Relaxed structures from a DFT study of an O vacancy near the interface of amorphous Al2O3 on amorphous InGaZn4O7

They can include metastable forms and reference structures, such as a clean host or a free molecule. Learned potentials proposed many of the starting structures, and made any amorphous part.

A reaction's end (Al52Ga11H2In11O154Zn44, charge +2), relaxed in r2SCAN:
274
Lattice="11 0 0 0 11 0 0 0 25.5228" pbc="T T T"
Al 3.631 1.344 0.063
Zn 3.562 4.367 0.069
Zn 0.564 1.311 0.236
O 5.517 3.873 0.19
O 8.571 7.736 0.207
Al 10.708 4.55 0.38
Zn 2.251 6.985 0.431
Zn 5.097 8.644 0.447
Ga 6.645 0.49 0.545
Zn 10.524 7.881 0.46
O 7.002 9.719 0.627
In 7.574 5.801 0.706
O 3.213 8.841 0.815
Zn 8.621 2.306 1.441
O 2.995 5.578 1.447
O 6.027 7.185 1.462
O 3.938 1.885 1.717
O 10.42 1.545 1.848
O 6.873 1.367 2.144
O 7.748 3.974 2.089
O 0.888 7.588 2.084
O 10.857 4.449 2.167
In 7.753 8.433 2.163
In 5.691 3.177 2.29
Zn 4.467 6.497 2.382
Zn 1.356 5.678 2.584
O 8.719 6.585 2.585
Zn 2.357 8.898 2.653
Zn 10.713 10.883 2.813
O 9.544 9.346 2.987
O 1.669 10.679 3.046
Ga 3.05 0.944 3.062
Zn 0.336 2.754 3.185
O 4.879 4.858 3.326
Zn 10.488 7.656 3.506
In 8.944 4.798 3.65
O 3.807 7.896 3.607
O 6.963 9.572 3.688
Zn 6.338 0.583 3.844
O 2.157 2.418 3.828
O 4.418 10.955 3.788
O 5.425 2.471 4.425
O 1.949 5.454 4.445
Zn 5.234 8.984 4.428
Ga 8.668 10.003 4.637
O 10.194 3.355 4.721
In 3.429 3.841 4.657
O 10.298 0.158 4.809
Zn 5.742 5.772 4.815
O 0.947 8.373 4.799
O 9.95 6.314 5.049
Zn 2.617 7.28 5.044
Zn 1.061 10.33 5.205
O 7.558 5.007 5.271
O 7.681 0.44 5.359
O 6.375 7.395 5.546
Zn 4.368 0.627 5.645
In 0.367 4.835 5.739
Zn 9.432 1.601 5.876
Ga 8.137 6.849 5.918
O 8.923 8.647 5.871
O 2.505 0.312 6.126
O 4.654 4.674 6.076
In 6.452 3.267 6.169
O 5.034 9.793 6.206
In 10.794 7.966 6.55
O 1.822 3.615 6.654
O 3.302 7.735 6.778
Zn 1.533 1.69 6.933
Zn 6.659 10.786 6.9
O 5.455 1.473 7.075
O 8.202 2.486 7.122
Zn 5.389 8.151 7.192
Zn 2.953 9.646 7.292
O 0.569 6.183 7.43
O 0.855 9.529 7.357
O 10.731 1.534 7.553
O 8.706 6.806 7.739
Zn 4.687 5.144 7.937
Zn 2.355 6.845 8.149
O 6.226 4.029 8.231
O 6.785 9.604 8.415
Zn 4.21 1.224 8.536
Zn 9.677 2.869 8.5
Ga 1.927 3.872 8.504
O 5.598 6.776 8.5
Zn 0.073 10.855 8.493
Zn 6.947 2.29 8.719
O 2.565 2.176 8.882
Zn 7.278 5.605 8.853
Zn 10.204 5.717 8.898
O 3.866 10.339 8.888
O 3.094 5.167 9.048
In 8.348 8.429 9.126
O 8.779 4.437 9.342
O 0.391 4.041 9.469
O 9.547 10.084 9.567
O 2.334 7.773 9.784
O 5.648 1.395 9.931
O 8.546 1.983 10.028
Zn 5.7 10.259 10.006
O 1.162 10.988 10.142
O 10.331 7.104 10.268
Zn 5.54 7.36 10.332
O 7.512 7.052 10.428
In 2.849 9.664 10.625
Ga 8.563 0.285 10.694
In 2.065 1.748 10.905
Ga 1.015 7.276 10.909
Ga 8.354 3.625 11.033
Zn 3.479 5.217 10.99
O 4.745 8.924 11.204
Zn 10.842 9.888 11.15
O 7.18 10.331 11.298
Ga 5.383 2.463 11.377
O 6.567 3.877 11.395
Zn 0.233 4.426 11.428
O 3.669 3.277 11.502
O 3.33 0.393 11.846
O 4.864 6.24 11.802
Zn 8.847 6.823 11.871
O 9.429 4.84 11.951
O 1.64 5.802 11.953
O 1.178 8.774 11.976
O 9.782 0.168 12.087
O 0.632 2.643 12.141
O 9.282 8.499 12.802
Ga 10.178 1.706 12.94
O 8.496 2.436 12.865
Zn 6.203 5.187 12.852
Zn 4.743 7.916 12.886
Zn 7.718 9.598 12.984
O 5.561 1.631 13.102
Al 3.99 0.727 13.422
Zn 3.92 3.62 13.52
O 7.764 6.212 13.611
Zn 10.973 8.71 13.584
Al 1.92 6.218 13.707
Zn 8.843 4.51 13.867
H 4.863 4.859 13.872
O 3.079 7.577 13.946
Ga 7.15 2.021 14.116
O 6.276 8.466 14.082
O 3.097 1.996 14.204
Zn 1.317 2.85 14.169
O 4.158 10.182 14.314
O 2.413 4.674 14.416
O 0.466 6.902 14.425
O 10.994 1.377 14.494
O 6.96 3.86 14.473
O 10.545 4.025 14.519
O 1.16 9.818 14.649
O 7.162 10.844 14.558
Al 2.767 9.117 14.845
Al 7.368 7.305 14.949
Al 5.716 9.876 15.221
Al 0.26 0.052 15.544
H 3.633 6.701 15.453
O 7.911 1.851 15.919
Al 10.61 6.995 15.908
O 8.941 7.745 15.915
Al 6.306 4.53 15.976
O 9.63 10.374 15.959
Al 8.056 0.146 16.079
O 6.419 6.326 16.105
O 4.761 3.472 16.212
Al 10.825 3.918 16.201
Al 3.063 4.292 16.17
O 3.597 6.046 16.173
O 1.528 3.301 16.343
O 3.065 8.793 16.494
O 5.396 0.234 16.558
O 6.377 8.899 16.631
O 10.314 5.545 16.815
O 0.858 0.567 17.037
O 0.239 8.27 17.016
Al 4.915 1.869 17.132
O 7.652 4.239 17.092
Al 9.618 9.019 17.08
O 9.966 3.013 17.377
Al 1.614 1.985 17.575
Al 8.11 2.565 17.564
Al 1.88 8.735 17.744
Al 8.821 5.34 17.792
Al 6.386 7.383 17.758
O 7.732 10.877 17.815
O 3.328 1.548 17.898
Al 3.52 6.251 17.904
O 3.034 4.578 18.017
Al 6.049 10.205 17.99
O 6.256 2.4 18.205
O 5.119 6.362 18.538
O 7.838 6.617 18.484
O 2.361 7.268 18.62
O 9.5 9.43 18.77
O 2.161 10.061 18.857
O 1.157 2.841 19.049
O 5.843 8.732 19.009
O 8.844 1.868 19.099
Al 3.334 0.34 19.249
Al 10.273 3.033 19.225
O 5.107 0.128 19.334
Al 8.952 0.117 19.326
O 9.264 4.576 19.33
Al 2.523 4.068 19.666
Al 5.838 3.061 19.767
O 4.035 3.048 20.149
O 1.134 5.288 20.081
O 6.545 4.652 20.163
Al 5.264 5.855 20.236
O 0.712 8.4 20.223
Al 9.994 8.506 20.162
O 10.68 0.254 20.315
Al 8.185 5.603 20.306
Al 1.95 6.994 20.371
O 9.249 7.029 20.532
Al 1.186 10.15 20.459
O 3.591 5.534 20.628
Al 5.027 8.6 20.591
O 7.766 10.758 20.615
O 2.485 0.404 20.813
Al 6.118 0.294 20.902
O 10.55 3.004 21.035
O 3.302 8.294 20.987
O 6.007 2.028 21.181
O 5.901 7.149 21.232
Al 0.543 4.392 21.467
O 9.546 9.193 21.732
O 5.31 9.933 21.68
Al 10.766 1.398 21.751
Al 4.374 2.579 21.891
O 2.181 3.773 21.997
O 8.386 5.557 22.134
O 1.832 6.617 22.162
Al 9.029 7.301 22.286
Al 8.405 10.461 22.307
O 0.961 10.083 22.396
Al 3.284 5.31 22.527
Al 2.388 0.304 22.609
O 9.238 1.109 22.576
O 4.024 1.104 22.779
O 4.748 4.073 22.811
Al 2.983 8.048 22.78
O 6.841 0.286 23.041
O 1.116 1.609 22.965
O 10.788 4.812 23.014
O 7.629 7.966 23.058
O 4.222 6.801 23.154
Al 5.98 7.225 23.155
O 10.458 7.489 23.33
O 7.556 3.366 23.431
Al 8.973 4.55 23.415
Al 10.633 9.313 23.43
Al 5.084 10.527 23.428
O 3.27 9.823 23.505
Al 7.895 1.645 23.59
Al 0.838 6.341 23.709
Al 1.67 3.241 23.782
Al 6.049 4.214 24.039
O 8.981 9.944 23.973
O 2.288 5.053 24.087
O 5.74 8.848 24.148
O 6.541 5.877 24.253
O 1.962 7.84 24.259
Al 7.712 8.889 24.622
O 3.075 2.719 24.725
Al 2.139 9.561 25.042
O 5.051 0.389 25.121
O 0.433 3.14 25.13
O 0.321 9.523 25.129
O 9.086 4.694 25.187
O 8.014 1.464 25.312
O 2.189 0.318 25.512
O 0.362 6.118 25.463

A reaction's end (Al52Ga11H2In11O154Zn44, charge +2), relaxed in r2SCAN:
274
Lattice="11 0 0 0 11 0 0 0 25.5228" pbc="T T T"
O 2.172 0.314 0.03
Al 3.612 1.346 0.07
Zn 3.561 4.378 0.066
Zn 0.539 1.304 0.221
O 5.512 3.877 0.178
O 8.554 7.741 0.193
Al 10.679 4.557 0.376
Zn 2.245 6.965 0.405
Zn 10.508 7.891 0.449
Zn 5.083 8.638 0.415
Ga 6.635 0.491 0.525
O 6.987 9.72 0.61
In 7.553 5.801 0.681
O 3.203 8.835 0.81
Zn 8.613 2.3 1.428
O 6.012 7.186 1.445
O 2.985 5.582 1.455
O 3.939 1.879 1.725
O 10.411 1.544 1.849
O 6.865 1.361 2.131
O 7.75 3.971 2.08
O 0.873 7.589 2.09
In 7.74 8.433 2.141
O 10.841 4.452 2.168
In 5.695 3.177 2.273
Zn 4.461 6.5 2.379
Zn 1.343 5.683 2.584
O 8.701 6.588 2.586
Zn 2.358 8.88 2.641
Zn 10.707 10.878 2.791
O 9.538 9.346 2.968
Ga 3.045 0.935 3.059
O 1.665 10.664 3.054
Zn 0.328 2.752 3.18
O 4.884 4.857 3.319
Zn 10.476 7.655 3.509
In 8.945 4.797 3.643
O 3.8 7.888 3.617
O 6.955 9.569 3.673
Zn 6.323 0.583 3.831
O 2.147 2.4 3.843
O 4.408 10.95 3.801
O 5.431 2.471 4.415
O 1.952 5.44 4.446
Zn 5.237 8.972 4.424
In 3.442 3.83 4.636
Ga 8.661 10.002 4.612
O 10.199 3.348 4.731
O 10.301 0.15 4.798
Zn 5.749 5.759 4.814
O 0.945 8.364 4.82
O 9.951 6.305 5.046
Zn 2.617 7.269 5.058
Zn 1.073 10.316 5.15
O 7.674 0.433 5.345
O 7.563 4.996 5.278
O 6.377 7.386 5.545
Zn 4.349 0.589 5.662
In 0.378 4.826 5.743
O 8.931 8.647 5.838
Zn 9.422 1.572 5.873
Ga 8.148 6.857 5.897
O 2.486 0.267 6.139
O 4.649 4.665 6.073
In 6.449 3.249 6.161
O 5.035 9.771 6.207
In 10.789 7.977 6.568
O 1.826 3.573 6.669
Zn 1.478 1.665 6.841
O 3.299 7.704 6.801
Zn 6.656 10.772 6.887
O 5.434 1.455 7.079
O 8.194 2.448 7.126
Zn 5.375 8.129 7.188
Zn 2.911 9.608 7.328
O 0.584 6.18 7.414
O 0.853 9.491 7.447
O 10.732 1.48 7.566
O 8.72 6.85 7.729
Zn 4.672 5.112 7.94
O 6.226 4.012 8.22
Zn 2.357 6.803 8.177
O 6.782 9.598 8.409
Zn 9.696 2.851 8.469
Ga 1.948 3.795 8.52
O 5.604 6.748 8.494
Zn 4.203 1.183 8.55
Zn 0.113 10.842 8.586
Zn 6.936 2.271 8.709
Zn 7.288 5.625 8.755
Zn 10.236 5.73 8.873
O 3.849 10.303 8.911
O 2.6 2.147 9.004
O 3.098 5.108 9.082
In 8.35 8.458 9.143
O 8.785 4.464 9.235
O 0.373 4.015 9.411
O 9.552 10.102 9.629
O 2.377 7.716 9.822
O 5.675 1.353 9.937
O 8.56 2.018 10.048
Zn 5.696 10.21 10.015
O 10.382 7.111 10.243
Zn 5.548 7.3 10.333
O 1.143 10.966 10.266
O 7.538 7.037 10.432
Ga 8.531 0.31 10.693
In 2.84 9.615 10.655
Ga 8.389 3.71 10.917
Ga 1.047 7.257 10.948
In 2.122 1.688 11.019
Zn 3.511 5.118 11.031
O 4.761 8.856 11.195
Zn 10.766 9.926 11.323
O 7.203 10.264 11.283
Ga 5.422 2.396 11.4
O 6.623 3.815 11.383
Zn 0.337 4.371 11.357
O 3.759 3.238 11.672
O 9.527 4.87 11.812
O 4.923 6.138 11.816
Zn 8.961 6.89 11.789
O 3.414 0.3 11.88
O 1.673 5.752 11.966
O 1.175 8.772 11.992
O 9.658 0.289 12.163
O 0.642 2.627 12.161
Zn 6.387 5.247 12.724
O 9.42 8.542 12.761
Zn 4.792 7.906 12.893
Ga 10.135 1.804 13.039
Zn 7.816 9.64 13.011
O 5.613 1.536 13.124
O 8.504 2.708 13.123
Al 4.045 0.571 13.48
O 7.939 6.117 13.637
Zn 9.167 4.645 13.741
Al 2.033 6.127 13.724
Zn 0.108 8.607 13.658
Zn 4.178 3.414 13.763
O 3.054 7.57 13.791
H 5.26 6.292 14.018
O 6.407 8.412 14.057
O 3.138 1.823 14.244
Ga 7.018 2.299 14.176
Zn 1.441 2.768 14.182
O 6.092 3.99 14.335
O 2.659 4.606 14.4
O 4.204 10.022 14.411
O 0.098 1.288 14.452
O 10.717 3.961 14.478
O 0.569 6.79 14.502
H 4.81 6.253 14.633
O 7.221 10.74 14.591
O 1.267 9.693 14.821
Al 7.511 7.285 14.93
Al 2.845 8.893 14.935
Al 5.823 9.8 15.243
Al 0.335 0.013 15.563
O 9.044 7.805 15.843
O 7.762 1.914 15.856
Al 10.645 6.96 15.948
Al 8.109 0.214 16.019
O 9.677 10.414 15.951
Al 5.909 4.741 16.075
O 4.266 5.659 16.115
Al 10.825 3.871 16.192
Al 3.129 4.227 16.221
O 6.696 6.403 16.188
O 4.645 3.223 16.27
O 1.537 3.258 16.312
O 5.361 0.154 16.584
O 3.048 8.215 16.553
O 10.181 5.487 16.728
O 6.409 8.897 16.685
O 7.428 4.206 17.001
O 0.837 0.553 17.08
O 0.234 8.22 17.079
Al 9.646 9.048 17.056
Al 4.883 1.748 17.203
O 9.849 2.98 17.285
Al 1.606 1.97 17.579
Al 7.974 2.571 17.567
Al 3.57 6.481 17.553
Al 8.64 5.298 17.675
Al 6.436 7.424 17.793
Al 1.841 8.596 17.847
O 7.756 10.959 17.757
O 2.892 4.793 17.908
O 3.281 1.501 17.953
Al 6.098 10.217 18.005
O 6.213 2.346 18.265
O 5.072 6.481 18.493
O 7.825 6.596 18.547
O 2.409 7.186 18.676
O 9.45 9.428 18.747
O 2.201 10.005 18.809
O 1.096 2.925 18.964
O 8.811 1.887 19.089
O 5.933 8.777 19.066
Al 10.213 3.055 19.168
O 9.169 4.548 19.22
O 5.097 0.127 19.328
Al 8.939 0.139 19.302
Al 3.327 0.288 19.257
Al 2.475 4.193 19.523
Al 5.757 3.105 19.772
O 3.947 3.142 20.08
O 6.475 4.695 20.116
O 1.106 5.285 20.114
O 0.712 8.396 20.15
Al 9.985 8.492 20.126
Al 8.166 5.62 20.238
Al 5.196 5.913 20.168
O 10.668 0.245 20.285
Al 2.003 6.955 20.387
Al 1.169 10.128 20.438
O 9.295 6.996 20.519
Al 5.026 8.633 20.598
O 7.736 10.801 20.59
O 3.548 5.583 20.653
O 2.446 0.388 20.789
Al 6.089 0.348 20.907
O 10.537 3 20.989
O 3.292 8.33 21.004
O 5.873 2.069 21.181
O 5.858 7.161 21.228
Al 0.563 4.341 21.471
Al 10.739 1.399 21.717
O 9.518 9.189 21.693
O 5.276 9.979 21.678
Al 4.204 2.644 21.859
O 2.202 3.732 22.056
O 8.366 5.544 22.091
O 1.818 6.633 22.178
Al 9.014 7.286 22.255
Al 8.382 10.468 22.27
O 0.941 10.057 22.37
O 9.218 1.112 22.549
Al 3.276 5.333 22.548
Al 2.346 0.3 22.595
O 3.944 1.142 22.771
O 4.708 4.093 22.814
Al 2.96 8.07 22.788
O 6.816 0.316 23.012
O 1.067 1.596 22.963
O 10.784 4.791 23.004
O 7.616 7.949 23.039
Al 5.96 7.224 23.132
O 4.198 6.826 23.183
O 10.43 7.487 23.32
O 7.541 3.368 23.414
Al 8.954 4.553 23.385
Al 10.606 9.311 23.409
Al 5.053 10.559 23.414
O 3.242 9.843 23.515
Al 7.883 1.651 23.574
Al 0.812 6.344 23.702
Al 1.642 3.243 23.806
O 8.952 9.947 23.938
Al 6.029 4.21 24.012
O 2.267 5.072 24.109
O 5.734 8.867 24.123
O 6.522 5.875 24.235
O 1.928 7.858 24.265
Al 7.691 8.887 24.595
O 3.034 2.727 24.764
Al 2.114 9.567 25.05
O 5.037 0.41 25.105
O 0.397 3.138 25.138
O 0.29 9.544 25.116
O 9.066 4.704 25.163
O 8.009 1.463 25.296
O 0.335 6.125 25.461

A reaction's end (Al52Ga11H2In11O154Zn44, charge +2), relaxed in HSE06:
274
Lattice="11 0 0 0 11 0 0 0 25.5228" pbc="T T T"
Al 3.636 1.36 0.033
Zn 3.576 4.391 0.051
Zn 0.571 1.352 0.184
O 5.526 3.891 0.167
O 8.577 7.767 0.177
Al 10.705 4.591 0.348
Zn 2.251 6.985 0.383
Zn 10.53 7.914 0.434
Zn 5.107 8.652 0.375
Ga 6.658 0.505 0.502
O 7.013 9.736 0.575
In 7.59 5.833 0.669
O 3.22 8.854 0.783
Zn 8.633 2.31 1.405
O 3.006 5.612 1.434
O 6.028 7.209 1.418
O 3.964 1.881 1.692
O 10.444 1.567 1.823
O 6.88 1.368 2.107
O 7.786 3.987 2.062
O 10.878 4.482 2.134
O 0.888 7.605 2.104
In 7.754 8.452 2.11
In 5.742 3.202 2.249
Zn 4.479 6.53 2.367
Zn 1.376 5.702 2.581
O 8.681 6.597 2.567
Zn 2.388 8.897 2.614
Zn 10.697 10.898 2.755
O 9.544 9.354 2.948
Ga 3.067 0.97 3.032
O 1.682 10.69 3.032
Zn 0.343 2.793 3.164
O 4.907 4.884 3.294
Zn 10.499 7.688 3.53
In 8.957 4.824 3.635
O 3.806 7.904 3.629
O 6.962 9.572 3.64
O 4.398 0.011 3.84
Zn 6.31 0.629 3.837
O 2.184 2.435 3.82
O 5.516 2.537 4.359
Zn 5.288 8.944 4.436
O 1.973 5.448 4.457
In 3.48 3.86 4.584
Ga 8.653 9.997 4.59
O 10.218 3.392 4.705
O 10.284 0.158 4.767
Zn 5.772 5.737 4.824
O 0.953 8.394 4.869
O 9.979 6.314 5.036
Zn 2.628 7.294 5.087
Zn 1.076 10.352 5.052
O 7.665 0.406 5.346
O 7.59 5.016 5.277
O 6.365 7.377 5.568
Zn 4.246 0.482 5.718
In 0.4 4.833 5.747
O 8.944 8.634 5.799
Zn 9.401 1.539 5.886
Ga 8.146 6.864 5.891
O 4.641 4.65 6.068
O 2.385 0.203 6.217
In 6.435 3.235 6.153
O 5.035 9.732 6.204
In 10.777 7.958 6.581
O 1.771 3.572 6.736
O 3.255 7.678 6.874
Zn 6.613 10.776 6.879
O 5.362 1.448 7.042
Zn 1.47 1.667 6.953
O 8.157 2.425 7.116
Zn 5.314 8.103 7.215
O 0.56 6.16 7.44
Zn 2.787 9.561 7.421
O 10.686 1.436 7.59
O 8.703 6.884 7.728
O 0.803 9.33 7.661
Zn 4.663 5.113 7.952
O 6.236 4.027 8.185
Zn 2.301 6.801 8.28
O 6.729 9.637 8.436
Zn 9.657 2.824 8.47
O 5.598 6.744 8.546
Zn 4.183 1.159 8.563
Ga 1.944 3.809 8.577
Zn 0.051 10.799 8.615
Zn 6.906 2.294 8.721
Zn 7.303 5.629 8.729
O 2.555 2.117 8.994
Zn 10.288 5.724 8.965
O 3.805 10.278 8.95
O 3.126 5.08 9.147
In 8.263 8.463 9.106
O 8.804 4.469 9.222
O 0.4 4.008 9.508
O 9.465 10.075 9.629
O 5.631 1.394 9.932
O 8.519 2.027 10.045
O 2.429 7.605 9.982
Zn 5.64 10.212 10.053
O 1.119 10.916 10.278
O 7.55 7.05 10.442
O 10.471 7.049 10.366
Zn 5.547 7.261 10.407
Ga 8.493 0.313 10.693
In 2.809 9.575 10.694
Ga 8.397 3.724 10.905
In 2.097 1.634 10.999
Ga 1.098 7.208 11.142
Zn 3.491 5.123 11.159
O 4.737 8.823 11.248
Zn 10.705 9.841 11.294
O 7.109 10.385 11.331
Ga 5.415 2.415 11.414
O 6.64 3.813 11.403
Zn 0.374 4.343 11.461
O 3.756 3.218 11.707
O 9.538 4.837 11.82
Zn 8.99 6.903 11.8
O 3.413 0.293 11.879
O 4.941 6.126 11.971
O 9.677 0.318 12.09
O 1.201 8.796 12.06
O 0.679 2.562 12.201
O 1.699 5.698 12.171
O 9.362 8.657 12.634
Zn 6.448 5.242 12.763
Ga 10.126 1.774 13.023
Zn 4.758 7.872 12.956
Zn 7.721 9.623 12.992
O 5.619 1.555 13.149
O 8.545 2.732 13.179
Al 4.067 0.551 13.465
O 7.979 6.107 13.657
Zn 10.974 8.756 13.68
Zn 4.167 3.373 13.834
Zn 9.293 4.684 13.767
Al 1.815 6.134 13.989
O 3.102 7.421 14.035
O 6.367 8.349 14.087
Ga 7.053 2.299 14.177
Zn 1.424 2.555 14.226
H 2.955 4.533 14.181
O 0.244 6.942 14.227
O 3.166 1.769 14.286
O 6.091 3.99 14.339
O 10.912 4.013 14.437
O 4.199 9.996 14.393
O 0.018 1.224 14.473
O 7.214 10.695 14.608
O 1.278 9.711 14.846
Al 7.55 7.269 14.958
Al 2.842 8.912 14.988
H 4.032 6.405 15.23
Al 5.804 9.794 15.249
Al 0.318 10.992 15.617
O 7.796 1.877 15.846
O 1.653 5.727 15.814
O 8.979 7.785 15.89
Al 8.105 0.164 16.039
Al 5.964 4.717 16.043
O 4.206 5.79 15.972
Al 0.106 6.79 15.973
O 9.683 10.374 15.982
Al 10.981 4.002 16.177
O 6.604 6.405 16.152
O 1.633 3.181 16.259
O 4.602 3.392 16.307
Al 2.966 4.388 16.29
O 5.36 0.225 16.563
O 3.107 8.307 16.627
O 10.153 5.529 16.687
O 6.307 8.916 16.697
O 7.5 4.226 16.906
O 0.318 8.212 17.045
Al 9.678 8.931 17.007
O 0.877 0.547 17.099
Al 4.894 1.837 17.174
O 9.966 3.046 17.217
Al 8.062 2.614 17.5
Al 1.648 1.965 17.579
Al 8.658 5.357 17.621
Al 3.509 6.574 17.567
Al 6.416 7.46 17.778
O 7.736 10.933 17.765
Al 1.853 8.671 17.889
O 3.323 1.534 17.959
O 3.04 4.843 17.979
Al 6.07 10.252 17.997
O 6.251 2.417 18.215
O 5.049 6.515 18.439
O 7.792 6.601 18.518
O 2.377 7.234 18.694
O 9.504 9.425 18.692
O 2.237 10.059 18.847
O 1.154 2.983 18.922
O 8.897 1.88 18.971
Al 10.264 3.094 19.096
O 5.927 8.805 19.067
Al 8.963 0.132 19.237
O 9.163 4.56 19.16
O 5.129 0.173 19.336
Al 3.365 0.345 19.281
Al 2.538 4.227 19.562
Al 5.79 3.125 19.745
O 3.989 3.144 20.097
O 6.48 4.725 20.079
O 1.131 5.316 20.102
Al 5.207 5.943 20.122
Al 10.006 8.525 20.098
Al 8.176 5.64 20.191
O 0.733 8.438 20.154
O 10.69 0.259 20.273
Al 2.005 6.986 20.395
Al 1.191 10.169 20.45
O 9.301 7.027 20.47
O 3.575 5.596 20.644
Al 5.044 8.656 20.597
O 7.788 10.839 20.564
O 2.464 0.436 20.8
Al 6.141 0.367 20.901
O 10.565 3.022 20.927
O 3.316 8.346 21.002
O 5.936 2.095 21.159
O 5.87 7.175 21.203
Al 0.572 4.364 21.444
Al 10.765 1.431 21.681
O 9.536 9.202 21.669
O 5.309 10.005 21.661
Al 4.282 2.65 21.853
O 2.209 3.776 22.029
O 8.395 5.561 22.044
O 1.847 6.653 22.168
Al 9.037 7.308 22.212
Al 8.432 10.508 22.24
O 0.959 10.097 22.371
O 9.254 1.149 22.534
Al 3.297 5.346 22.531
Al 2.368 0.338 22.596
O 3.983 1.161 22.764
O 4.732 4.102 22.816
Al 2.997 8.082 22.777
O 1.088 1.637 22.936
O 6.852 0.342 22.974
O 10.796 4.812 22.977
O 7.645 7.946 23.023
Al 5.991 7.229 23.107
O 4.229 6.834 23.17
O 10.455 7.503 23.279
O 7.568 3.394 23.407
Al 8.966 4.595 23.364
Al 10.631 9.322 23.387
Al 5.08 10.575 23.391
O 3.269 9.862 23.493
Al 7.912 1.676 23.551
Al 0.832 6.364 23.675
Al 1.661 3.279 23.774
O 8.977 9.964 23.905
Al 6.055 4.229 24.011
O 2.287 5.093 24.09
O 5.764 8.882 24.089
O 6.554 5.887 24.224
O 1.955 7.88 24.238
Al 7.717 8.902 24.562
O 3.038 2.744 24.748
Al 2.134 9.584 25.016
O 5.064 0.424 25.079
O 0.415 3.178 25.105
O 9.091 4.746 25.14
O 0.312 9.548 25.094
O 8.024 1.48 25.27
O 0.358 6.16 25.435
O 2.191 0.334 25.505
